Relaxed crystal structures

MnCO3 (R-3c), relaxed in r2SCAN+U:
{"group": "R-3c", "cell": {"a": 4.788, "c": 15.629}, "sites": [["Mn", "6b", 0, 0, 0], ["C", "6a", 0, 0, 0.25], ["O", "18e", 0.2686, 0, 0.25]]}

MnO(OH) (P21/c), relaxed in r2SCAN+U:
{"group": "P2_1/c", "cell": {"a": 5.31, "b": 5.301, "c": 5.316, "beta": 114.18}, "sites": [["Mn", "4e", 0.7639, 0.0121, 0.7538], ["O", "4e", 0.3747, 0.123, 0.6285], ["O", "4e", 0.8749, 0.1254, 0.1201], ["H", "4e", 0.2819, 0.0258, 0.7307]]}

Mn2GeO6 (P42/mnm), relaxed in r2SCAN+U:
{"group": "P4_2/mnm", "cell": {"a": 4.397, "c": 8.645}, "sites": [["Ge", "2a", 0, 0, 0], ["Mn", "4e", 0, 0, 0.3339], ["O", "4f", 0.3056, 0.3056, 0], ["O", "8j", 0.3062, 0.3062, 0.3344]]}

MnGeO4 (I41md), relaxed in r2SCAN+U:
{"group": "I4_1md", "cell": {"a": 6.216, "c": 5.773}, "sites": [["Mn", "4a", 0, 0, 0], ["Ge", "4a", 0, 0, 0.4987], ["O", "8b", 0, 0.3062, -0.0013], ["O", "8b", 0, 0.3057, 0.5015]]}

FeSbO4 (I41md), relaxed in r2SCAN+U:
{"group": "I4_1md", "cell": {"a": 6.556, "c": 6.19}, "sites": [["Fe", "4a", 0, 0, 0], ["Sb", "4a", 0, 0, 0.5169], ["O", "8b", 0, 0.303, 0.0051], ["O", "8b", 0, 0.3072, 0.5168]]}

MnWO4 (I41md), relaxed in r2SCAN+U:
{"group": "I4_1md", "cell": {"a": 6.642, "c": 6.362}, "sites": [["Mn", "4a", 0, 0, 0], ["W", "4a", 0, 0, 0.5131], ["O", "8b", 0, 0.303, -0.0422], ["O", "8b", 0, 0.3005, 0.5181]]}

Mn2O(PO4) (C2/c), relaxed in r2SCAN+U:
{"group": "C2/c", "cell": {"a": 8.052, "b": 7.563, "c": 7.077, "beta": 120.96}, "sites": [["Mn", "4b", 0, 0.5, 0], ["Mn", "4c", 0.25, 0.25, 0], ["P", "4e", 0, 0.1312, 0.25], ["O", "4e", 0, 0.6002, 0.25], ["O", "8f", 0.1799, 0.0162, 0.3778], ["O", "8f", 0.0384, 0.2541, 0.1006]]}

Mn2O(SO4) (I41/amd), relaxed in r2SCAN+U:
{"group": "I4_1/amd", "origin": 2, "cell": {"a": 5.736, "c": 12.003}, "sites": [["Mn", "8c", 0, 0, 0], ["S", "4b", 0, 0.25, 0.375], ["O", "4a", 0, 0.75, 0.125], ["O", "16h", 0, 0.0372, 0.3054]]}

MnFeO3 (C2), relaxed in r2SCAN+U:
{"group": "C2", "cell": {"a": 8.703, "b": 5.103, "c": 5.563, "beta": 124.63}, "sites": [["Mn", "4c", 0.1011, 0, 0.3082], ["Fe", "4c", 0.3978, -0.008, 0.187], ["O", "2a", 0, 0.2983, 0], ["O", "4c", 0.1433, 0.8482, -0.0316], ["O", "2b", 0, 0.2162, 0.5], ["O", "4c", 0.1607, 0.6515, 0.4989]]}

ZnMn2O4 (I41/amd), relaxed in r2SCAN:
{"group": "I4_1/amd", "origin": 2, "cell": {"a": 5.699, "c": 9.265}, "sites": [["Zn", "4a", 0, 0.75, 0.125], ["Mn", "8d", 0, 0, 0.5], ["O", "16h", 0, 0.4757, 0.2544]]}

LiMnO2 (I41/amd), relaxed in r2SCAN:
{"group": "I4_1/amd", "origin": 2, "cell": {"a": 5.627, "c": 9.256}, "sites": [["Li", "8c", 0, 0, 0], ["Mn", "8d", 0, 0, 0.5], ["O", "16h", 0, 0.481, 0.2488]]}

HgMn2O4 (I41/amd), relaxed in r2SCAN:
{"group": "I4_1/amd", "origin": 2, "cell": {"a": 5.823, "c": 10.059}, "sites": [["Hg", "4a", 0, 0.75, 0.125], ["Mn", "8d", 0, 0, 0.5], ["O", "16h", 0, 0.4643, 0.2702]]}

MgMn2O4 (I41/amd), relaxed in r2SCAN:
{"group": "I4_1/amd", "origin": 2, "cell": {"a": 5.703, "c": 9.343}, "sites": [["Mg", "4a", 0, 0.75, 0.125], ["Mn", "8d", 0, 0, 0.5], ["O", "16h", 0, 0.4753, 0.2537]]}

CaMn2O4 (I41/amd), relaxed in r2SCAN+U:
{"group": "I4_1/amd", "origin": 2, "cell": {"a": 5.819, "c": 10.252}, "sites": [["Ca", "4a", 0, 0.75, 0.125], ["Mn", "8d", 0, 0, 0.5], ["O", "16h", 0, 0.467, 0.2669]]}

CdMn2O4 (I41/amd), relaxed in r2SCAN+U:
{"group": "I4_1/amd", "origin": 2, "cell": {"a": 5.836, "c": 9.868}, "sites": [["Cd", "4a", 0, 0.75, 0.125], ["Mn", "8d", 0, 0, 0.5], ["O", "16h", 0, 0.4665, 0.2656]]}
